Relaxed structures: P-6m2 TaN(11-20) on Fm-3m Cu(111)

3 cells of TaN(11-20) on 8 of Cu(111), with [1-100] along [10-1]; the film is strained by +1.2% and −0.5% in the plane and +0.1% along its normal. The learned potential PET-MAD placed the film on the substrate, for up to three pairs of terminations. DFT then relaxed up to 6 Å on each side of the interface, with the rest of the substrate held and the rest of the film rigid, and the same atoms of each slab alone.

The interface (48 Cu, 24 N and 24 Ta atoms), relaxed in r2SCAN+rVV10:
96
Lattice="5.0479 0 0 0 8.7432 0 0 0 35.84" pbc="T T F"
Cu 1.262 0.724 6.697
Cu 3.787 0.724 6.697
Cu 0.001 2.909 6.697
Cu 2.525 2.909 6.697
Cu 1.262 5.095 6.697
Cu 3.787 5.095 6.697
Cu 0.001 7.281 6.697
Cu 2.525 7.281 6.697
Cu 0 1.452 8.724
Cu 2.524 1.452 8.724
Cu 1.262 3.638 8.724
Cu 3.786 3.638 8.724
Cu 0 5.824 8.724
Cu 2.524 5.824 8.724
Cu 1.262 8.009 8.724
Cu 3.786 8.009 8.724
Cu 0.005 0.002 10.757
Cu 2.529 0.002 10.757
Cu 1.267 2.188 10.757
Cu 3.791 2.188 10.757
Cu 0.005 4.374 10.757
Cu 2.529 4.374 10.757
Cu 1.267 6.559 10.757
Cu 3.791 6.559 10.757
Cu 1.261 0.763 12.845
Cu 3.772 0.759 12.819
Cu 5.042 2.934 12.839
Cu 1.26 5.084 12.777
Cu 3.77 5.081 12.79
Cu 0.004 7.311 12.77
Cu 2.531 7.283 12.778
Cu 2.529 2.904 12.857
Cu 5.033 5.84 14.73
Cu 2.486 5.774 14.815
Cu 1.302 8.007 14.794
Cu 3.768 8.037 14.789
Cu 5.01 1.496 14.886
Cu 1.29 3.615 14.892
Cu 2.503 1.415 15.047
Cu 3.747 3.63 14.966
Cu 3.73 6.586 16.689
Cu 0.044 8.696 16.739
Cu 0.07 4.514 16.76
Cu 1.256 6.599 16.804
Cu 1.179 2.238 17.032
Cu 3.692 2.227 17.092
Cu 2.481 4.534 17.541
Cu 2.465 8.664 17.545
Ta 4.992 6.603 19.048
Ta 5.012 0.779 19.104
Ta 5.012 3.683 19.107
N 3.525 2.231 19.221
N 3.464 5.121 19.213
N 3.464 8.084 19.211
Ta 2.557 0.773 20.478
N 0.892 2.23 20.505
Ta 2.556 3.688 20.478
N 0.874 5.162 20.493
Ta 2.548 6.603 20.478
N 0.873 8.044 20.494
Ta 0.026 0.772 21.98
N 3.384 2.23 21.983
Ta 0.026 3.689 21.981
N 3.377 5.149 21.98
Ta 0.023 6.603 21.971
N 3.377 8.056 21.979
Ta 2.548 0.773 23.431
N 0.867 2.231 23.441
Ta 2.548 3.688 23.431
N 0.865 5.146 23.439
Ta 2.545 6.602 23.429
N 0.865 8.059 23.439
Ta 0.019 0.774 24.907
N 3.395 2.23 24.901
Ta 0.019 3.689 24.907
N 3.395 5.144 24.901
Ta 0.019 6.603 24.907
N 3.395 8.058 24.901
N 0.859 2.229 26.34
N 0.859 5.144 26.34
N 0.859 8.058 26.34
Ta 2.543 0.773 26.359
Ta 2.543 3.687 26.359
Ta 2.543 6.602 26.359
Ta 0.03 0.776 27.874
N 3.388 2.229 27.853
Ta 0.03 3.69 27.874
N 3.388 5.144 27.853
Ta 0.03 6.604 27.874
N 3.388 8.058 27.853
Ta 2.418 0.775 29.193
N 0.953 2.231 29.154
Ta 2.418 3.69 29.193
N 0.953 5.146 29.154
Ta 2.418 6.604 29.193
N 0.953 8.06 29.154

The strained slab of P-6m2 TaN(11-20) alone (24 N and 24 Ta atoms), relaxed in r2SCAN+rVV10:
48
Lattice="5.0479 0 0 0 8.7432 0 0 0 24" pbc="T T F"
Ta 4.954 0.772 6.962
N 3.511 2.228 7.025
Ta 4.954 3.686 6.961
N 3.511 5.143 7.025
Ta 4.954 6.6 6.962
N 3.511 8.057 7.025
Ta 2.544 0.771 8.307
N 0.871 2.228 8.312
Ta 2.544 3.686 8.307
N 0.871 5.143 8.312
Ta 2.544 6.6 8.307
N 0.871 8.057 8.312
Ta 0.013 0.771 9.805
N 3.366 2.228 9.811
Ta 0.013 3.686 9.805
N 3.366 5.143 9.811
Ta 0.013 6.6 9.805
N 3.366 8.057 9.811
Ta 2.532 0.771 11.261
N 0.851 2.228 11.271
Ta 2.532 3.685 11.261
N 0.851 5.143 11.271
Ta 2.532 6.6 11.261
N 0.851 8.057 11.271
Ta 0.005 0.772 12.739
N 3.381 2.227 12.732
Ta 0.005 3.686 12.739
N 3.381 5.142 12.732
Ta 0.005 6.601 12.739
N 3.381 8.056 12.732
Ta 2.529 0.771 14.191
N 0.845 2.227 14.172
Ta 2.529 3.685 14.191
N 0.845 5.141 14.172
Ta 2.529 6.599 14.191
N 0.845 8.056 14.172
Ta 0.016 0.773 15.706
N 3.374 2.227 15.685
Ta 0.016 3.687 15.706
N 3.374 5.141 15.685
Ta 0.016 6.602 15.706
N 3.374 8.056 15.685
Ta 2.404 0.773 17.025
N 0.939 2.229 16.986
Ta 2.404 3.687 17.025
N 0.939 5.143 16.986
Ta 2.404 6.602 17.025
N 0.939 8.058 16.986
